Relaxed point defects in CdZn3Sn4N8 (P-4m2)

Each is one defect in a periodic cell, named by the atoms that it adds and removes. Nearby atoms may have rearranged, and its site needn't be the most stable one. Unless it was free, the lattice is the bulk crystal's, which may come from another functional.

One Cd vacancy (Cd3N32Sn16Zn12, charge -1, atomic moments summing to 0.8 μB), loosely relaxed in r2SCAN+rVV10:
63
Lattice="-6.794 -6.794 0 6.794 -6.794 0 0 -6.794 9.5876" pbc="T T T"
N -3.386 -8.51 1.143
N 3.384 -8.51 1.145
N -3.386 -5.076 1.141
N 3.384 -5.076 1.143
N -0.001 -11.758 1.244
N -0.001 -1.83 1.243
N 0.001 -8.627 1.259
N 0.001 -4.962 1.262
Sn -1.72 -11.886 2.353
Sn 1.72 -11.887 2.354
Sn -5.075 -8.493 2.354
Sn -1.731 -8.527 2.396
Sn 1.733 -8.527 2.399
Sn 5.076 -8.494 2.354
Sn -1.733 -5.059 2.397
Sn 1.734 -5.059 2.4
N -1.828 -13.587 3.514
N 1.83 -13.587 3.516
N -1.807 -6.793 3.514
N 1.808 -6.793 3.519
N -5.077 -10.169 3.622
N -1.716 -10.209 3.623
N 1.718 -10.21 3.622
N 5.078 -10.17 3.624
Zn -3.405 -13.591 4.816
Cd 0 -13.584 4.779
Zn -3.395 -10.191 4.796
Zn 0.002 -10.186 4.779
Zn 3.398 -10.193 4.796
Zn -3.385 -6.796 4.814
Cd -0.002 -6.79 4.812
Zn 0.002 -3.393 4.78
N -3.42 -11.868 5.95
N 3.423 -11.87 5.951
N -3.371 -8.514 5.951
N 3.374 -8.517 5.952
N 0.002 -15.395 6.056
N 0.002 -11.774 6.056
N 0.002 -8.618 6.064
N 0.002 -4.963 6.065
Sn -1.734 -15.315 7.176
Sn 1.74 -15.313 7.176
Sn -5.095 -11.912 7.243
Sn -1.734 -11.859 7.176
Sn 1.74 -11.86 7.176
Sn 5.1 -11.912 7.245
Sn -1.693 -8.469 7.244
Sn 1.699 -8.469 7.243
N -1.814 -13.587 8.31
N 1.814 -13.587 8.314
N -1.713 -16.978 8.425
N 1.717 -16.978 8.422
N -5.021 -13.588 8.377
N 5.018 -13.588 8.375
N -1.713 -10.195 8.425
N 1.717 -10.196 8.423
Zn 0.004 -17.022 9.547
Zn 0.003 -10.156 9.549
Zn -3.44 -13.589 9.575
Cd 0 -13.587 9.575
Zn 3.442 -13.589 9.576
Zn -3.395 -10.189 9.572
Zn 3.399 -10.19 9.572

One Zn vacancy (Cd4N32Sn16Zn11, charge -1, atomic moments summing to 0.7 μB), loosely relaxed in r2SCAN+rVV10:
63
Lattice="-6.794 -6.794 0 6.794 -6.794 0 0 -6.794 9.5876" pbc="T T T"
Zn -3.382 -10.195 0.017
Zn 0.003 -10.193 0.004
Zn 3.386 -10.195 0.017
Zn -3.395 -6.797 0.014
Zn 3.399 -6.798 0.014
N -3.399 -8.496 1.135
N 3.401 -8.495 1.135
N -3.393 -5.099 1.135
N 3.395 -5.097 1.135
N 0.003 -11.78 1.27
N 0.002 -8.604 1.268
N 0.002 -4.981 1.264
N 0.002 -1.81 1.264
Sn -1.723 -11.836 2.41
Sn 1.729 -11.834 2.411
Sn -5.059 -8.52 2.388
Sn -1.722 -8.546 2.41
Sn 1.728 -8.548 2.411
Sn 5.064 -8.521 2.388
Sn -1.73 -5.066 2.389
Sn 1.735 -5.067 2.388
N -1.818 -13.59 3.514
N 1.819 -13.589 3.516
N -1.817 -6.793 3.513
N 1.819 -6.793 3.516
N -5.108 -10.19 3.633
N -1.864 -10.191 3.572
N 1.854 -10.191 3.578
N 5.109 -10.19 3.635
Zn -3.396 -13.589 4.796
Cd 0 -13.523 4.77
Zn -3.405 -10.191 4.785
Zn 3.402 -10.19 4.784
Cd 0 -6.854 4.771
Zn -3.395 -6.796 4.796
Zn 0.002 -3.392 4.77
N -3.409 -11.875 5.949
N 3.408 -11.873 5.948
N -3.409 -8.508 5.95
N 3.408 -8.508 5.949
N 0.001 -15.384 6.043
N 0.001 -4.992 6.042
N 0 -11.836 6.152
N 0 -8.542 6.153
Sn -1.722 -15.308 7.19
Sn 1.724 -15.306 7.193
Sn -5.07 -11.869 7.191
Sn -1.745 -11.851 7.199
Sn 1.747 -11.851 7.2
Sn 5.071 -11.867 7.189
Sn -1.745 -8.531 7.2
Sn 1.746 -8.531 7.201
N -4.969 -13.585 8.321
N -1.824 -13.591 8.318
N 1.824 -13.59 8.322
N 4.97 -13.584 8.317
N -1.704 -16.985 8.427
N 1.707 -16.985 8.425
N -1.727 -10.191 8.45
N 1.73 -10.191 8.449
Cd -0.002 -20.376 9.584
Cd -0.002 -13.592 9.586
Zn 0.002 -10.189 9.579

One Sn vacancy (Cd4N32Sn15Zn12, charge -2, atomic moments summing to 1.4 μB), loosely relaxed in r2SCAN+rVV10:
63
Lattice="-6.794 -6.794 0 6.794 -6.794 0 0 -6.794 9.5876" pbc="T T T"
Zn -0.001 -10.212 0.024
Zn 3.348 -10.229 0.026
Zn -3.403 -6.818 0.019
Zn 3.401 -6.801 0.022
Zn -0.002 -3.411 0.005
Cd 0.091 -13.49 0.125
N -3.256 -5.123 0.988
N -3.396 -8.54 1.141
N 3.388 -8.531 1.148
N 3.361 -5.09 1.145
N -0.016 -11.695 1.264
N -0.014 -8.574 1.253
N -0.018 -4.979 1.288
N 0.004 -1.825 1.267
Sn -1.677 -11.846 2.333
Sn 1.706 -8.586 2.379
Sn -5.06 -8.52 2.403
Sn -1.729 -8.53 2.395
Sn 5.069 -8.513 2.391
Sn -1.789 -5.081 2.389
Sn 1.714 -5.092 2.389
N -1.844 -13.573 3.502
N -1.788 -6.802 3.525
N 1.81 -6.824 3.504
N 1.89 -13.726 3.635
N -5.091 -10.226 3.64
N -1.751 -10.193 3.645
N 5.066 -10.194 3.635
N 1.678 -10.03 3.83
Cd 0.032 -13.493 4.673
Zn -3.412 -10.193 4.792
Zn -0.039 -10.203 4.773
Zn 3.381 -10.227 4.773
Zn -3.362 -6.79 4.802
Cd 0.016 -6.794 4.793
Zn 3.385 -6.791 4.778
Zn -0.007 -3.395 4.769
N 3.382 -8.505 5.926
N -0.004 -15.355 6.001
N -3.409 -11.878 5.955
N 3.425 -11.883 5.972
N -3.379 -8.518 5.966
N -0.014 -11.774 6.078
N -0.022 -8.609 6.077
N -0.005 -4.975 6.072
Sn -1.724 -15.315 7.142
Sn 1.711 -15.306 7.153
Sn -5.075 -11.864 7.207
Sn -1.736 -11.869 7.199
Sn 1.73 -11.87 7.177
Sn 5.083 -11.875 7.235
Sn -1.727 -8.517 7.231
Sn 1.718 -8.526 7.181
N -4.976 -13.605 8.303
N -1.815 -13.612 8.291
N 1.821 -13.595 8.305
N -1.722 -16.959 8.405
N 1.699 -16.962 8.407
N 5.017 -13.598 8.365
N -1.721 -10.202 8.447
N 1.709 -10.199 8.422
Cd -0.005 -13.563 9.579
Zn 3.401 -10.211 9.581

One Sn vacancy (Cd4N32Sn15Zn12, charge -3, atomic moments summing to 0.7 μB), loosely relaxed in r2SCAN+rVV10:
63
Lattice="-6.794 -6.794 0 6.794 -6.794 0 0 -6.794 9.5876" pbc="T T T"
Zn -0.007 -10.198 0.028
Zn 3.341 -10.194 0.026
Zn -3.406 -6.851 0.009
Cd 0.006 -6.775 0.01
Zn 3.392 -6.805 0.032
Zn -0.003 -3.408 0.013
Cd 0.085 -13.515 0.119
N -3.216 -5.124 0.942
N -3.4 -8.552 1.141
N 3.353 -5.089 1.144
N -0.058 -11.707 1.22
N 3.379 -8.522 1.167
N -0.002 -8.571 1.272
N -0.026 -4.976 1.298
N 0.013 -1.835 1.28
Sn -1.683 -11.85 2.336
Sn -5.053 -8.487 2.446
Sn -1.732 -8.53 2.394
Sn 5.069 -8.517 2.397
Sn -1.788 -5.081 2.41
Sn 1.711 -5.088 2.399
Sn 1.707 -8.64 2.454
N -1.825 -13.576 3.513
N 1.922 -13.625 3.519
N -1.784 -6.804 3.534
N 1.819 -6.807 3.501
N -5.096 -10.229 3.645
N -1.756 -10.194 3.645
N 5.063 -10.197 3.646
N 1.676 -10.094 3.8
Cd 0.111 -13.468 4.625
Zn -0.007 -10.199 4.745
Zn -3.415 -10.191 4.791
Zn 3.343 -10.222 4.761
Zn -3.408 -6.792 4.776
Cd 0.034 -6.819 4.795
Zn 3.39 -6.797 4.774
Zn -0.004 -3.389 4.775
N 3.397 -8.494 5.944
N -0.006 -15.347 6.002
N -3.407 -11.878 5.959
N 3.422 -11.886 5.971
N -3.383 -8.526 5.976
N -0.02 -11.776 6.074
N -0.043 -8.608 6.102
N -0.005 -4.982 6.076
Sn -1.718 -15.306 7.146
Sn 1.706 -15.305 7.149
Sn -5.073 -11.863 7.21
Sn -1.734 -11.867 7.2
Sn 1.725 -11.87 7.168
Sn 5.076 -11.872 7.233
Sn -1.741 -8.516 7.244
Sn 1.718 -8.537 7.163
N -4.978 -13.612 8.3
N -1.804 -13.604 8.304
N 1.818 -13.594 8.304
N -1.726 -16.956 8.402
N 1.696 -16.96 8.412
N 5 -13.592 8.37
N 1.704 -10.203 8.421
N -1.726 -10.207 8.459
Zn 3.399 -10.213 9.58

One Sn vacancy (Cd4N32Sn15Zn12, charge -1, atomic moments summing to 2.1 μB), loosely relaxed in r2SCAN+rVV10:
63
Lattice="-6.794 -6.794 0 6.794 -6.794 0 0 -6.794 9.5876" pbc="T T T"
Zn 3.364 -10.203 0.02
Zn -3.399 -6.82 0.018
Cd 0.004 -6.774 -0.001
Zn 3.396 -6.802 0.02
Zn 0.003 -3.414 0.004
Cd -6.713 -6.797 0.057
N -3.255 -5.11 0.978
N -0.204 -11.725 1.098
N -3.391 -8.535 1.144
N 3.364 -5.085 1.147
N 3.395 -8.519 1.154
N 0.001 -8.586 1.268
N -0.019 -4.979 1.289
N 0.007 -1.835 1.281
Sn -1.764 -11.856 2.41
Sn 1.724 -8.578 2.399
Sn -5.052 -8.518 2.404
Sn -1.723 -8.518 2.395
Sn 5.069 -8.527 2.398
Sn -1.78 -5.078 2.4
Sn 1.705 -5.088 2.401
N -1.834 -13.59 3.517
N -1.794 -6.8 3.527
N 1.82 -6.815 3.513
N 1.87 -13.714 3.635
N -5.081 -10.215 3.642
N -1.735 -10.187 3.648
N 5.07 -10.197 3.644
N 1.681 -10.053 3.81
Cd 0.029 -13.506 4.712
Zn -3.408 -10.191 4.8
Zn -0.022 -10.2 4.782
Zn 3.378 -10.226 4.773
Zn -3.37 -6.782 4.798
Cd 0.015 -6.793 4.792
Zn 3.385 -6.799 4.798
Zn -0.001 -3.394 4.773
N 3.398 -8.515 5.938
N 0 -15.365 6.016
N -3.397 -11.877 5.954
N 3.42 -11.88 5.97
N -3.374 -8.512 5.961
N -0.013 -11.769 6.084
N -0.018 -8.606 6.076
N 0.002 -4.975 6.07
Sn -1.716 -15.312 7.158
Sn 1.721 -15.298 7.155
Sn -5.066 -11.864 7.197
Sn -1.731 -11.869 7.206
Sn 1.73 -11.867 7.18
Sn 5.082 -11.872 7.213
Sn -1.723 -8.514 7.224
Sn 1.725 -8.53 7.174
N -4.963 -13.603 8.297
N -1.81 -13.609 8.307
N 1.823 -13.591 8.31
N -1.714 -16.972 8.418
N 1.715 -16.962 8.404
N 5.009 -13.588 8.361
N -1.717 -10.196 8.449
N 1.711 -10.196 8.425
Zn 0.021 -16.932 9.562
Zn 3.396 -10.203 9.58

One interstitial N atom (Cd4N33Sn16Zn12, charge +1, atomic moments summing to 1.5 μB), loosely relaxed in r2SCAN+rVV10:
65
Lattice="-6.794 -6.794 0 6.794 -6.794 0 0 -6.794 9.5876" pbc="T T T"
Zn -3.384 -10.188 0.013
Zn -3.381 -6.749 0.023
Zn 3.418 -6.748 0.023
Zn -3.38 -3.396 0.012
N 0.024 -1.802 0.418
N 0.009 -8.567 1.247
N -3.379 -8.482 1.165
N 3.403 -8.483 1.164
N -3.392 -5.053 1.186
N 3.414 -5.053 1.186
N 0.01 -4.924 1.292
N 0.011 -11.704 1.356
N 0.011 -1.633 1.698
Sn 1.753 -11.821 2.449
Sn -1.68 -8.487 2.398
Sn 1.703 -8.485 2.392
Sn -1.716 -5.032 2.416
Sn 1.738 -5.034 2.413
Sn -1.73 -11.818 2.451
Sn -4.87 -8.467 2.588
Sn 4.894 -8.471 2.589
N -1.788 -6.767 3.523
N 1.804 -6.768 3.522
N -1.847 -13.515 3.613
N 1.868 -13.514 3.618
N -5.052 -10.183 3.692
N 5.079 -10.183 3.701
N -1.696 -10.135 3.665
N 1.718 -10.134 3.656
Zn 0.022 -16.96 4.813
Zn -3.455 -13.559 4.847
Cd 0.008 -13.579 4.812
Zn -3.351 -10.157 4.834
Zn 3.365 -10.155 4.832
Zn 0.018 -10.147 4.813
Cd 0.008 -6.786 4.824
Zn -3.318 -6.761 4.856
N -3.402 -11.848 5.924
N 3.421 -11.841 5.925
N -3.375 -8.48 5.977
N 3.394 -8.479 5.974
N 0.013 -15.384 6.084
N 0.013 -11.754 6.055
N 0.013 -8.585 6.112
N 0.014 -4.958 6.069
Sn -1.731 -11.885 7.142
Sn 1.755 -11.888 7.147
Sn -1.716 -15.301 7.205
Sn 1.739 -15.299 7.212
Sn -5.045 -11.815 7.175
Sn 5.07 -11.811 7.17
Sn -1.708 -8.507 7.234
Sn 1.734 -8.503 7.236
N -1.811 -13.572 8.321
N 1.834 -13.572 8.332
N -4.931 -13.537 8.311
N 4.955 -13.537 8.3
N -1.749 -10.239 8.394
N 1.784 -10.237 8.389
N -1.7 -16.967 8.454
N 1.727 -16.968 8.456
Zn 0.023 -10.475 9.338
Cd 0.007 -20.011 9.432
Zn 0.014 -16.941 9.583
Cd 0.007 -13.548 9.579

One interstitial N atom (Cd4N33Sn16Zn12, charge +3), loosely relaxed in r2SCAN+rVV10:
65
Lattice="-6.794 -6.794 0 6.794 -6.794 0 0 -6.794 9.5876" pbc="T T T"
Cd 0 -13.586 0.02
Zn -3.379 -6.801 0.04
Cd -0.002 -6.799 0.019
Zn 3.42 -6.794 0.043
Zn 0.029 -3.396 0.048
Zn -3.427 -10.192 0.064
Zn -0.45 -10.19 0.306
Zn -3.001 -3.402 0.292
N -3.405 -8.501 1.182
N 3.413 -8.488 1.206
N -3.379 -5.108 1.205
N 3.39 -5.091 1.18
N -0.038 -11.816 1.34
N -0.039 -8.567 1.342
N 0.003 -4.991 1.293
N 0.002 -1.804 1.295
Sn 1.721 -11.863 2.434
Sn -5.072 -8.516 2.423
Sn 1.72 -8.525 2.436
Sn 1.722 -5.075 2.422
Sn -1.774 -11.882 2.467
Sn -1.775 -8.503 2.469
Sn 5.103 -8.513 2.454
Sn -1.689 -5.08 2.454
N -1.83 -13.6 3.57
N 1.816 -13.588 3.56
N -1.829 -6.785 3.571
N 1.815 -6.798 3.558
N -5.074 -10.192 3.66
N -1.7 -10.193 3.671
N 1.718 -10.194 3.665
N 5.077 -10.193 3.672
Cd -0.024 -13.517 4.777
Zn 3.409 -13.503 4.796
Zn -3.387 -10.188 4.768
Zn 0.009 -10.196 4.8
Zn 3.398 -10.198 4.811
Cd -0.022 -6.868 4.777
Zn 3.406 -6.88 4.79
Zn 0.008 -3.395 4.755
N -3.322 -11.88 5.898
N -3.322 -8.502 5.9
N 3.394 -11.859 5.989
N 3.393 -8.528 5.985
N -0.022 -4.967 6.049
N -0.022 -15.416 6.051
N 0.015 -11.764 6.102
N 0.013 -8.625 6.1
Sn 1.747 -14.97 6.889
Sn -5.046 -12.206 6.887
Sn -1.735 -15.301 7.221
Sn -1.701 -11.876 7.223
Sn 5.062 -11.879 7.223
Sn 1.732 -11.806 7.235
Sn 1.732 -8.578 7.229
Sn -1.699 -8.511 7.224
N 1.806 -16.984 8.144
N -4.966 -13.611 8.336
N -1.817 -13.588 8.34
N 1.829 -13.568 8.34
N 4.979 -13.592 8.341
N -1.744 -16.986 8.441
N -1.695 -10.193 8.442
N 1.713 -10.19 8.506
N 1.641 -16.986 9.287

One interstitial N atom (Cd4N33Sn16Zn12, charge -1), loosely relaxed in r2SCAN+rVV10:
65
Lattice="-6.794 -6.794 0 6.794 -6.794 0 0 -6.794 9.5876" pbc="T T T"
Zn -0.033 -10.099 0.026
Cd -0.001 -6.832 0.037
Zn 3.398 -6.721 0.023
Zn 0.021 -3.312 0.026
Cd -0.021 -0.046 0.035
N -3.394 -4.626 1.107
N -0.027 -11.752 1.247
N 3.392 -5.036 1.156
N -3.396 -8.567 1.253
N 3.397 -8.317 1.301
N 0.016 -4.957 1.253
N -0.002 -8.586 1.386
N -0.007 -1.796 1.386
Sn -1.741 -11.841 2.4
Sn 1.702 -11.79 2.38
Sn -1.707 -4.997 2.389
Sn 1.735 -5.047 2.402
Sn -5.068 -8.5 2.488
Sn -1.727 -8.499 2.494
Sn 1.719 -8.467 2.516
Sn 5.073 -8.47 2.522
N 1.812 -13.515 3.532
N -1.813 -6.722 3.539
N -1.828 -13.514 3.601
N 1.822 -6.721 3.6
N -5.049 -10.205 3.677
N -1.747 -10.207 3.682
N 1.678 -10.183 3.702
N 5.113 -10.184 3.711
Zn 3.396 -13.525 4.812
Zn -6.716 -10.26 4.848
Zn -0.067 -10.254 4.84
Zn 3.392 -10.224 4.8
Zn -3.401 -13.482 4.918
Cd -0.009 -13.445 4.856
Zn -3.401 -10.246 4.897
Cd 0.009 -6.647 4.866
N 0.048 -15.378 5.942
N -0.04 -8.586 5.945
N -3.398 -8.469 5.923
N 3.394 -8.517 5.889
N 3.398 -11.857 6
N -3.395 -11.844 6.148
N -0.098 -11.733 6.243
N 0.122 -4.939 6.26
Sn -1.679 -15.402 7.059
Sn 1.709 -15.251 7.147
Sn 1.682 -8.604 7.071
Sn -1.707 -8.457 7.142
Sn 1.704 -11.858 7.234
Sn 5.102 -11.857 7.229
Sn -1.818 -11.859 7.531
Sn -4.947 -11.861 7.565
N -5.09 -13.804 8.278
N -1.702 -13.799 8.252
N 1.818 -13.574 8.345
N 4.965 -13.571 8.337
N -1.72 -16.971 8.437
N 1.715 -10.178 8.441
N 1.664 -16.781 8.505
N -1.669 -9.993 8.49
Zn -3.384 -14.025 9.387
Zn 3.399 -16.543 9.528
N -3.393 -12.121 9.475
Zn -3.396 -16.971 9.575

One interstitial N atom (Cd4N33Sn16Zn12, charge -3), loosely relaxed in r2SCAN+rVV10:
65
Lattice="-6.794 -6.794 0 6.794 -6.794 0 0 -6.794 9.5876" pbc="T T T"
Zn 3.421 -10.147 0.007
Zn -3.434 -6.793 0.037
Cd -0.041 -6.793 0.001
Zn 3.382 -6.796 0.025
Zn -0.009 -3.421 0.001
Zn 3.418 -3.44 0.008
N -5.047 -6.79 1.047
N -3.231 -8.689 1.211
N 3.361 -8.47 1.162
N 3.362 -5.118 1.16
N -3.23 -4.891 1.217
N -0.127 -11.641 1.287
N 0.041 -8.576 1.282
N 0.041 -5.012 1.286
N -0.128 -1.941 1.291
Sn 1.734 -12 2.306
Sn -5.059 -8.377 2.304
Sn -1.77 -11.838 2.412
Sn -1.66 -8.552 2.448
Sn 1.732 -8.549 2.431
Sn 5.022 -8.547 2.415
Sn 1.735 -5.039 2.431
Sn -1.661 -5.036 2.451
N -1.841 -13.589 3.522
N -1.793 -6.795 3.549
N 1.819 -6.795 3.543
N 1.711 -10.258 3.614
N -5.079 -10.122 3.61
N -1.712 -10.204 3.713
N 5.087 -10.179 3.717
N 1.848 -13.587 3.752
Zn 0.027 -16.911 4.758
Zn -3.397 -13.594 4.813
Cd -0.032 -13.588 4.797
Zn 0.018 -10.264 4.759
Zn 3.376 -10.249 4.767
Zn -3.42 -10.142 4.767
Cd 0.014 -6.794 4.822
Zn 3.439 -13.59 4.861
N -3.381 -11.839 5.895
N 3.412 -8.552 5.895
N 3.409 -11.875 5.993
N -0.022 -8.664 6.012
N -3.384 -8.512 5.992
N -0.021 -4.925 6.012
N -0.008 -15.387 6.107
N -0.009 -11.789 6.107
Sn -5.074 -11.834 7.114
Sn 1.719 -8.551 7.114
Sn -1.756 -15.313 7.187
Sn 1.727 -15.303 7.204
Sn -1.757 -11.864 7.188
Sn 1.726 -11.873 7.205
Sn 5.093 -11.849 7.187
Sn -1.702 -8.535 7.188
N -5.047 -13.589 8.057
N -1.874 -13.589 8.326
N 1.805 -13.589 8.338
N 4.966 -13.589 8.302
N -1.709 -16.98 8.416
N 1.721 -16.988 8.424
N -1.706 -10.197 8.418
N 1.717 -10.189 8.427
Zn -0.008 -16.959 9.58
Cd 6.743 -13.586 9.565

One interstitial N atom (Cd4N33Sn16Zn12, charge +2, atomic moments summing to 0.7 μB), loosely relaxed in r2SCAN+rVV10:
65
Lattice="-6.794 -6.794 0 6.794 -6.794 0 0 -6.794 9.5876" pbc="T T T"
Cd -0.003 -13.588 0.024
Zn -3.385 -6.797 0.035
Cd -0.011 -6.81 0.026
Zn 3.419 -6.792 0.042
Zn 0.022 -3.408 0.035
Zn -3.422 -10.189 0.052
Zn -3.053 -3.405 0.242
Zn -0.394 -10.204 0.283
N -3.402 -8.5 1.179
N 3.423 -8.494 1.193
N -3.37 -5.103 1.198
N 3.395 -5.083 1.18
N 0.001 -4.994 1.294
N 0.003 -1.818 1.292
N -0.046 -11.821 1.353
N -0.049 -8.581 1.35
Sn 1.726 -11.856 2.423
Sn -5.07 -8.521 2.423
Sn 1.724 -8.535 2.421
Sn 5.098 -8.523 2.448
Sn 1.725 -5.068 2.422
Sn -1.775 -11.877 2.476
Sn -1.776 -8.504 2.475
Sn -1.695 -5.072 2.454
N 1.817 -6.803 3.543
N -1.822 -13.611 3.564
N 1.818 -13.584 3.55
N -1.83 -6.775 3.573
N -5.079 -10.192 3.667
N -1.711 -10.19 3.685
N 1.717 -10.195 3.666
N 5.082 -10.193 3.681
Cd -0.015 -13.526 4.787
Zn 3.404 -13.503 4.805
Zn -6.788 -10.186 4.78
Zn -3.396 -10.181 4.79
Zn 0.007 -10.198 4.808
Zn 3.396 -10.197 4.816
Cd -0.015 -6.855 4.785
Zn 3.41 -6.868 4.787
N -3.333 -11.89 5.896
N -3.337 -8.481 5.906
N 3.397 -11.853 5.993
N 3.397 -8.522 5.978
N -0.02 -15.401 6.057
N 0.018 -11.769 6.108
N 0.014 -8.619 6.099
N -0.018 -4.978 6.055
Sn 1.747 -15.05 6.969
Sn -5.042 -12.123 6.961
Sn -1.731 -15.308 7.214
Sn -1.71 -11.873 7.207
Sn 5.068 -11.871 7.218
Sn 1.737 -11.816 7.238
Sn 1.736 -8.566 7.224
Sn -1.71 -8.513 7.21
N 1.823 -16.987 8.068
N -4.973 -13.612 8.34
N -1.82 -13.588 8.337
N 4.981 -13.591 8.34
N 1.823 -13.564 8.354
N -1.699 -10.194 8.437
N -1.731 -16.986 8.452
N 1.713 -10.188 8.498
N 1.645 -16.989 9.25

One interstitial N atom (Cd4N33Sn16Zn12, charge -2, atomic moments summing to 0.8 μB), loosely relaxed in r2SCAN+rVV10:
65
Lattice="-6.794 -6.794 0 6.794 -6.794 0 0 -6.794 9.5876" pbc="T T T"
Zn 3.412 -10.163 0.004
Zn -3.439 -6.792 0.007
Cd -0.037 -6.792 0.001
Zn 3.385 -6.797 0.023
Zn -0.005 -3.413 0.003
Zn 3.411 -3.424 0.008
N -5.039 -6.792 1.067
N -3.249 -8.657 1.207
N 3.366 -8.482 1.156
N 3.367 -5.108 1.155
N -3.25 -4.924 1.209
N -0.105 -11.667 1.286
N 0.038 -8.582 1.278
N 0.038 -5.006 1.282
N -0.106 -1.915 1.289
Sn 1.738 -11.988 2.341
Sn -5.054 -8.391 2.34
Sn -1.764 -11.847 2.407
Sn -1.663 -8.544 2.443
Sn 1.732 -8.545 2.424
Sn 5.029 -8.537 2.41
Sn -1.664 -5.042 2.445
Sn 1.735 -5.045 2.424
N -1.84 -13.588 3.523
N -1.798 -6.794 3.548
N 1.819 -6.795 3.539
N 1.712 -10.246 3.616
N -5.078 -10.137 3.613
N -1.708 -10.208 3.696
N 5.088 -10.174 3.7
N 1.843 -13.587 3.761
Zn 0.023 -16.917 4.76
Zn -3.398 -13.594 4.812
Cd -0.037 -13.587 4.805
Zn 0.015 -10.26 4.761
Zn -3.412 -10.152 4.768
Zn 3.38 -10.241 4.769
Cd 0.013 -6.794 4.816
Zn 3.438 -13.59 4.87
N -3.381 -11.844 5.903
N 3.412 -8.547 5.903
N 3.405 -11.868 5.991
N -0.026 -8.659 6.011
N -3.388 -8.52 5.988
N -0.027 -4.93 6.011
N -0.011 -15.39 6.107
N -0.011 -11.787 6.109
Sn -5.08 -11.834 7.109
Sn 1.714 -8.548 7.111
Sn -1.752 -15.318 7.192
Sn 1.725 -15.304 7.201
Sn -1.752 -11.859 7.193
Sn 1.724 -11.871 7.205
Sn 5.087 -11.848 7.188
Sn -1.707 -8.536 7.187
N -5.034 -13.588 8.075
N -1.87 -13.589 8.324
N 1.805 -13.589 8.337
N 4.964 -13.589 8.299
N -1.712 -16.983 8.425
N 1.721 -16.992 8.42
N -1.708 -10.194 8.427
N 1.719 -10.183 8.424
Zn -0.005 -16.965 9.582
Cd 6.746 -13.586 9.558

One interstitial Sn atom (Cd4N32Sn17Zn12, charge +4), loosely relaxed in r2SCAN+rVV10:
65
Lattice="-6.794 -6.794 0 6.794 -6.794 0 0 -6.794 9.5876" pbc="T T T"
Cd -0.037 -13.583 0.06
Zn -0.013 -10.189 0.117
Zn 3.384 -10.136 0.079
Sn -3.408 -6.792 0.119
Cd 0.009 -6.79 0.062
Zn 3.386 -6.789 0.106
Zn -0.005 -3.392 0.116
Zn 3.387 -3.449 0.08
N 3.384 -8.499 1.23
N -3.41 -5.066 1.25
N 3.384 -5.084 1.234
N 0.033 -11.787 1.325
N -0.065 -8.591 1.321
N -3.41 -8.517 1.251
N -0.059 -4.99 1.323
N 0.039 -1.793 1.321
Sn -1.71 -11.837 2.412
Sn 1.681 -8.547 2.402
Sn 5.089 -8.547 2.402
Sn 1.685 -5.042 2.41
Sn 1.679 -11.86 2.54
Sn -5.114 -8.52 2.543
Sn -1.707 -8.521 2.54
Sn -1.704 -5.066 2.536
N -1.718 -13.592 3.509
N 1.686 -6.797 3.507
N 1.813 -13.586 3.63
N -1.845 -6.792 3.622
N -5.091 -10.217 3.713
N -1.732 -10.215 3.713
N 1.702 -10.163 3.71
N 5.067 -10.165 3.707
Zn 3.38 -6.832 4.331
Zn -0.012 -16.99 4.821
Zn -3.411 -10.169 4.835
Zn -0.014 -10.195 4.821
Zn 3.388 -10.212 4.824
Cd -0.021 -13.586 4.898
Zn 3.384 -13.583 4.894
Cd -0.015 -6.793 4.893
N 3.383 -11.859 6.005
N -3.411 -8.512 6.006
N 0.041 -15.421 6.123
N 0.038 -11.756 6.129
N -0.068 -8.626 6.121
N 3.384 -8.622 6.138
N -0.065 -4.964 6.127
N -3.411 -11.741 6.159
Zn -3.4 -13.58 6.676
Sn -1.605 -15.509 7.285
Sn 1.751 -15.269 7.268
Sn 1.752 -11.9 7.268
Sn 5.019 -11.9 7.266
Sn -5.214 -11.665 7.293
Sn -1.605 -11.659 7.294
Sn 1.581 -8.709 7.284
Sn -1.775 -8.475 7.267
N -4.937 -13.587 8.276
N -1.886 -13.587 8.27
N 1.809 -13.584 8.416
N 4.959 -13.584 8.412
N -1.712 -17.066 8.576
N 1.686 -16.896 8.579
N 1.692 -10.269 8.574
N -1.709 -10.099 8.583

One interstitial Sn atom (Cd4N32Sn17Zn12, charge +2), loosely relaxed in r2SCAN+rVV10:
65
Lattice="-6.794 -6.794 0 6.794 -6.794 0 0 -6.794 9.5876" pbc="T T T"
Zn -3.414 -6.796 0.003
Zn 3.384 -6.79 0.005
Zn 0.178 -3.404 0.013
Zn 3.336 -3.397 0.06
Sn 1.805 -10.222 0.178
Zn -2.506 -3.355 0.194
Zn -0.686 -10.184 0.401
N 3.368 -8.555 1.149
N -3.445 -5.024 1.141
N -3.444 -8.487 1.184
N 3.352 -5.099 1.186
N -0.03 -4.98 1.273
N -0.029 -1.821 1.273
N -0.131 -11.87 1.411
N -0.136 -8.512 1.412
Sn -5.113 -8.531 2.422
Sn -1.727 -5.061 2.44
Sn 1.681 -5.066 2.422
Sn -1.854 -11.912 2.532
Sn 1.642 -11.888 2.543
Sn -1.857 -8.465 2.533
Sn 1.647 -8.511 2.522
Sn 5.078 -8.52 2.456
N -1.855 -13.65 3.585
N 1.805 -13.619 3.568
N 1.81 -6.78 3.556
N -1.863 -6.723 3.576
N -5.107 -10.196 3.667
N -1.732 -10.189 3.681
N 1.698 -10.193 3.72
N 5.053 -10.192 3.665
Cd -0.033 -13.602 4.812
Zn 3.389 -13.501 4.83
Zn -3.41 -10.194 4.804
Zn -0.025 -10.191 4.827
Zn 3.395 -10.196 4.841
Zn 6.766 -10.194 4.794
Zn 3.388 -6.893 4.826
Cd -0.034 -6.781 4.794
N -3.32 -11.948 5.82
N -3.321 -8.443 5.826
N 3.395 -11.853 5.987
N 0.028 -11.797 6.048
N 0.032 -8.582 6.04
N 3.396 -8.538 5.987
N -0.025 -15.422 6.07
N -0.028 -4.969 6.064
Sn 1.782 -15.218 7.001
Sn -5.013 -11.968 6.989
Sn -1.712 -11.89 7.133
Sn -1.705 -8.492 7.127
Sn -1.731 -15.302 7.214
Sn 1.725 -11.86 7.208
Sn 5.064 -11.878 7.213
Sn 1.724 -8.527 7.206
N -4.459 -10.199 7.877
N -4.993 -13.56 8.309
N -1.839 -13.571 8.326
N 1.804 -13.619 8.314
N 4.958 -13.609 8.325
N -1.407 -10.191 8.288
N -1.794 -16.987 8.435
N 1.77 -10.193 8.43
Cd -0.019 -13.598 9.584
Cd 6.775 -13.584 9.585
